Relaxed structures from a DFT study of gaseous SOBr; name: bromooxosulfur

They can include metastable forms and fragments. An ion may have rearranged or come apart. Learned potentials proposed many of the starting structures.

The neutral form of SOBr (1 Br, 1 O and 1 S atoms, doublet), relaxed in ωB97X-D3(BJ):
3
pbc="F F F"
S -0.444 0.448 -0.378
O -0.958 0.287 0.984
Br 1.402 -0.735 -0.606

The cation of SOBr (1 Br, 1 O and 1 S atoms, charge +1, singlet), relaxed in ωB97X-D3(BJ):
3
pbc="F F F"
S -0.402 0.401 -0.356
O -0.945 0.292 0.947
Br 1.348 -0.692 -0.59

The anion of SOBr (1 Br, 1 O and 1 S atoms, charge -1, triplet), relaxed in ωB97X-D3(BJ):
3
pbc="F F F"
S -0.429 0.216 0.208
O -1.666 0.817 0.804
Br 2.095 -1.033 -1.012
